Relaxed structures: Fm-3m CaTe(100) on Fm-3m Ar(111)

3 cells of CaTe(100) on 5 of Ar(111), with [001] along [1-21]; the film is strained by −0.3% and −4.1% in the plane and +0.9% along its normal. The learned potential PET-MAD placed the film on the substrate, for up to three pairs of terminations. DFT then relaxed up to 6 Å on each side of the interface, with the rest of the substrate held and the rest of the film rigid, and the same atoms of each slab alone.

The interface (35 Ar, 18 Ca and 18 Te atoms), relaxed in r2SCAN+rVV10:
71
Lattice="0 6.3399 0 -9.1508 -3.1699 0 0 0 51.84" pbc="T T F"
Ar -7.355 -0.013 6.734
Ar -3.694 -0.013 6.734
Ar -5.524 3.157 6.734
Ar -1.864 3.157 6.734
Ar -0.034 6.327 6.734
Ar -7.363 -2.132 9.822
Ar -5.533 1.038 9.822
Ar -1.873 1.038 9.822
Ar -3.703 4.208 9.822
Ar -0.043 4.208 9.822
Ar -5.49 -1.057 12.962
Ar -7.321 2.113 12.962
Ar -3.66 2.113 12.962
Ar 0 2.113 12.962
Ar -1.83 5.283 12.962
Ar -7.321 0 15.951
Ar -3.66 0 15.951
Ar 0 0 15.951
Ar -5.49 3.17 15.951
Ar -1.83 3.17 15.951
Ar -7.321 -2.113 18.939
Ar -5.49 1.057 18.939
Ar -1.83 1.057 18.939
Ar -3.66 4.227 18.939
Ar 0 4.227 18.939
Ar -5.287 -0.844 22.038
Ar -7.13 2.318 22.046
Ar -8.95 -0.861 22.053
Ar -3.462 2.314 22.064
Ar -1.641 5.479 22.064
Ar -8.963 -2.93 25.111
Ar -7.107 0.303 25.095
Ar -3.462 0.26 25.134
Ar -1.626 3.381 25.121
Ar -5.309 3.481 25.078
Te -7.9 -1.238 28.933
Te -4.849 1.93 28.933
Te -1.799 5.108 28.939
Ca -4.85 -1.239 29.136
Ca -7.9 1.933 29.136
Ca -1.799 1.937 29.137
Ca -7.901 -1.237 32.18
Te -4.85 -1.237 32.246
Te -7.9 1.933 32.246
Ca -4.85 1.932 32.18
Te -1.8 1.935 32.247
Ca -1.8 5.105 32.181
Te -7.899 -1.237 35.413
Ca -4.849 -1.237 35.413
Ca -7.899 1.933 35.413
Te -4.849 1.933 35.413
Ca -1.799 1.933 35.413
Te -1.799 5.103 35.413
Ca -7.899 -1.237 38.623
Te -4.849 -1.237 38.623
Te -7.899 1.933 38.623
Ca -4.849 1.933 38.623
Te -1.799 1.933 38.623
Ca -1.799 5.103 38.623
Te -7.895 -1.233 41.793
Te -4.845 1.937 41.793
Te -1.795 5.107 41.793
Ca -4.845 -1.233 41.852
Ca -7.896 1.937 41.852
Ca -1.795 1.937 41.852
Ca -7.893 -1.234 44.902
Ca -4.843 1.936 44.902
Ca -1.793 5.106 44.902
Te -4.842 -1.233 45.086
Te -7.893 1.937 45.086
Te -1.792 1.937 45.086

The strained slab of Fm-3m CaTe(100) alone (18 Ca and 18 Te atoms), relaxed in r2SCAN+rVV10:
36
Lattice="0 6.3399 0 -9.1508 -3.1699 0 0 0 30.24" pbc="T T F"
Te -7.901 -1.233 7.055
Te -4.85 1.937 7.053
Te -1.799 5.107 7.052
Ca -4.85 -1.235 7.239
Ca -7.9 1.936 7.24
Ca -1.801 1.936 7.24
Ca -7.902 -1.239 10.279
Te -4.851 -1.234 10.344
Te -7.901 1.935 10.345
Ca -4.852 1.933 10.281
Te -1.802 1.935 10.345
Ca -1.801 5.103 10.281
Te -7.904 -1.236 13.515
Ca -4.854 -1.236 13.515
Ca -7.904 1.934 13.515
Te -4.854 1.934 13.515
Ca -1.804 1.934 13.515
Te -1.804 5.104 13.515
Ca -7.904 -1.236 16.725
Te -4.854 -1.236 16.725
Te -7.904 1.934 16.725
Ca -4.854 1.934 16.725
Te -1.804 1.934 16.725
Ca -1.804 5.104 16.725
Te -7.9 -1.232 19.894
Te -4.85 1.938 19.894
Te -1.799 5.108 19.894
Ca -4.85 -1.232 19.953
Ca -7.9 1.938 19.953
Ca -1.8 1.938 19.953
Ca -7.898 -1.233 23.003
Ca -4.848 1.937 23.003
Ca -1.797 5.106 23.003
Te -4.847 -1.232 23.188
Te -7.897 1.938 23.188
Te -1.797 1.938 23.188
